Relaxed point defects in Ag3SbO4 (P4122)

Each is one defect in a periodic cell, named by the atoms that it adds and removes. Nearby atoms may have rearranged, and its site needn't be the most stable one. Unless it was free, the lattice is the bulk crystal's, which may come from another functional.

One Ag vacancy (Ag23O32Sb8, charge -1), loosely relaxed in r2SCAN:
63
Lattice="-7.1496 -7.1496 0 7.1496 -7.1496 0 0 -7.1496 8.7338" pbc="T T T"
Ag -0.002 -9.084 0.029
O -4.843 -6.707 0.005
O 4.897 -6.646 0.02
Ag 0.011 -6.007 0.011
Ag 3.183 -8.593 0.058
O -2.305 -3.652 0.054
Sb 3.627 -5.179 0.157
O -2.105 -10.867 0.291
O 2.138 -6.456 0.37
O 6.38 -9.266 1.938
O -3.412 -5.107 1.872
Ag -0.974 -14.15 1.97
Ag -5.2 -7.215 2.041
Ag 1.449 -10.838 2.14
Sb 5.088 -10.746 2.055
O -0.579 -9.268 2.105
O -0.6 -4.914 2.126
Ag 1.406 -3.233 2.123
O -3.384 -12.085 2.16
Ag -1.399 -7.112 2.205
Sb -1.933 -10.688 2.294
O 3.518 -9.481 2.336
O -3.393 -9.257 2.399
Ag 1.812 -7.13 2.363
O -0.535 -12.047 2.529
O 4.978 -10.706 4.075
Ag 0.098 -5.216 4.119
O 2.167 -14.84 4.16
Ag 0.004 -15.49 4.276
O -2.192 -15.011 4.349
O -2.165 -10.504 4.295
O 2.155 -7.896 4.328
Ag -3.673 -12.928 4.354
Ag 3.571 -12.832 4.356
Sb 3.575 -9.257 4.355
Sb -3.597 -9.076 4.395
O -5.021 -10.511 4.474
Ag -0.047 -8.31 4.471
Ag -0.041 -12.372 4.579
O 2.216 -10.747 4.639
O -2.215 -7.685 4.625
O -6.6 -12.116 6.196
Ag -1.845 -14.218 6.298
O 3.613 -9.445 6.372
O -3.817 -9.263 6.387
Ag -1.471 -18.111 6.547
Sb -5.249 -10.721 6.475
Ag 1.326 -14.341 6.561
O -3.769 -12.097 6.585
O 0.671 -12.13 6.579
Ag -1.405 -10.569 6.575
O 0.511 -16.493 6.683
Ag 5.213 -14.37 6.734
Sb 2.084 -10.759 6.662
O 0.739 -9.324 6.731
Ag 1.017 -7.056 6.786
O 3.492 -12.211 6.868
O -2.1 -13.595 8.318
O 2.086 -18.085 8.472
Ag -3.103 -15.746 8.646
Sb -3.611 -12.358 8.588
O 2.29 -10.804 8.664
Ag -0.045 -9.031 8.685

Ag in place of one O atom (Ag25O31Sb8, charge +1), loosely relaxed in r2SCAN:
64
Lattice="-7.1496 -7.1496 0 7.1496 -7.1496 0 0 -7.1496 8.7338" pbc="T T T"
Ag 0.047 -13.021 0.028
Sb -3.559 -5.22 0.062
O -2.045 -3.846 0.102
O -2.372 -10.75 0.189
Ag 0.052 -9.022 0.194
O -4.95 -6.597 0.278
Ag 1.46 -3.207 0.498
O -0.353 -2.312 1.728
Ag 1.85 -7.427 1.944
O -3.456 -12.285 1.982
O 3.822 -12.099 2.046
Ag -1.106 -14.423 2.149
O -0.75 -9.348 2.122
Sb -1.816 -3.583 2.098
O -0.665 -12.139 2.212
Sb -2.089 -10.782 2.201
Ag 1.443 -10.668 2.213
O 3.954 -9.252 2.23
Ag -1.326 -7.153 2.15
Ag 1.883 -14.27 2.329
O -3.608 -9.449 2.412
O -0.554 -5.061 2.421
Ag 1.611 -4.699 2.829
O 2.347 -7.702 4.038
O 5.19 -10.503 4.108
Ag 0.132 -12.408 4.177
O -2.312 -10.749 4.204
Sb 3.744 -9.068 4.241
Ag 0.103 -8.437 4.222
Ag 0.097 -15.878 4.322
O -1.984 -14.865 4.429
O 2.207 -14.891 4.352
Ag 3.612 -12.828 4.359
O 2.351 -10.544 4.429
Sb -3.616 -9.187 4.414
Ag -3.438 -12.923 4.528
O -2.157 -7.867 4.466
O -5.141 -10.519 4.677
Ag -0.461 -5.306 4.697
O 0.686 -12.001 6.206
O 3.574 -9.208 6.261
Ag 5.158 -14.237 6.425
Ag -1.455 -11.073 6.417
Sb 2.019 -10.548 6.414
O -3.598 -9.444 6.428
O 0.658 -9.122 6.411
Ag 1.289 -6.971 6.416
Ag -1.771 -14.298 6.521
Ag 1.173 -14.201 6.463
O 0.476 -19.122 6.625
Ag -1.416 -17.429 6.695
O 3.452 -11.971 6.713
Sb -5.176 -10.706 6.684
O -3.838 -12.23 6.787
O 0.735 -16.352 6.938
Ag -0.576 -8.786 8.236
O 4.968 -13.655 8.476
O -2.191 -13.775 8.578
Ag -0.076 -12.791 8.633
O 2.264 -17.997 8.688
Ag -3.567 -15.717 8.718
Ag 3.61 -15.745 8.666
O 2.092 -13.645 8.718
Sb 3.558 -12.345 8.681

Sb in place of one Ag atom (Ag23O32Sb9, charge +2), loosely relaxed in r2SCAN:
64
Lattice="-7.1496 -7.1496 0 7.1496 -7.1496 0 0 -7.1496 8.7338" pbc="T T T"
Ag 0.095 -5.845 0.034
Sb 3.591 -5.258 0.024
Sb 3.533 -8.586 0.092
O -4.989 -6.386 0.05
Ag 0.2 -1.878 0.092
O -2.067 -11.08 0.176
O -2.241 -3.429 0.162
O 2.269 -6.766 0.258
O -3.476 -12.185 2.02
O 3.642 -11.967 1.958
O -0.567 -9.435 2.01
Ag -5.241 -7.169 2.028
O 6.608 -9.347 2.09
Ag -1.352 -7.241 2.083
Ag -1.084 -14.335 2.23
Sb -1.995 -10.775 2.194
Sb 5.18 -10.684 2.195
Ag 1.453 -3.734 2.237
Ag 1.388 -10.906 2.257
O -3.431 -9.354 2.277
O 3.755 -9.145 2.26
O -0.684 -5.001 2.315
O -0.66 -12.201 2.41
Ag 1.652 -6.845 2.425
O 2.151 -14.894 4.08
O -2.192 -10.553 4.195
O 4.907 -10.556 4.152
Ag 3.285 -12.831 4.26
Sb -3.574 -9.065 4.304
O 2.158 -7.726 4.346
Ag -0.001 -15.748 4.377
Ag -0.029 -12.443 4.44
Sb 3.559 -9.077 4.414
Ag -0.023 -8.455 4.355
O -2.186 -7.687 4.386
Ag -0.023 -5.263 4.363
Ag -3.332 -12.836 4.462
O -4.953 -10.544 4.514
O -2.167 -14.903 4.575
O 2.189 -10.575 4.561
O 0.678 -12.181 6.441
O -6.476 -12.13 6.388
O 3.498 -9.376 6.434
O -3.783 -9.148 6.371
Ag -1.704 -6.946 6.383
Ag -1.458 -18.038 6.465
Ag 1.178 -14.337 6.498
Sb -5.178 -10.66 6.489
Ag -1.372 -10.736 6.474
O 0.528 -16.489 6.644
Ag -1.865 -14.302 6.625
Sb 2.038 -10.772 6.58
Ag 1.277 -7.205 6.606
O -3.635 -11.948 6.708
O 3.507 -12.212 6.755
O 0.639 -9.402 6.757
O 2.208 -17.786 8.534
O 4.851 -13.987 8.584
O -2.133 -13.501 8.606
O 2.178 -10.999 8.593
Ag -0.081 -20.088 8.701
Ag -0.171 -16.201 8.663
Ag -3.537 -15.694 8.721
Sb -3.577 -12.188 8.695
